Relaxed point defects in Ni7Nb4Al4 (P-43m)

Each is one defect in a periodic cell, named by the atoms that it adds and removes. Nearby atoms may have rearranged, and its site needn't be the most stable one. Unless it was free, the lattice is the bulk crystal's, which may come from another functional.

One interstitial He atom (Al4HeNb4Ni7, net moment 0.4 μB), relaxed in r2SCAN with the lattice free:
16
Lattice="5.9381 0 0 0 5.9381 0 0 0 5.9381" pbc="T T T"
Nb 1.398 1.395 1.403
Nb 4.435 4.432 1.403
Al 4.364 1.466 1.474
Al 1.469 4.361 1.474
Ni 2.916 2.913 2.922
Ni 5.885 2.913 2.922
Ni 2.916 5.882 2.922
Ni 5.885 5.882 2.922
Nb 4.435 1.395 4.44
Al 1.469 1.466 4.369
Nb 1.398 4.432 4.44
Al 4.364 4.361 4.369
Ni 2.916 2.913 5.891
Ni 5.885 2.913 5.891
Ni 2.916 5.882 5.891
He 5.885 5.882 5.891
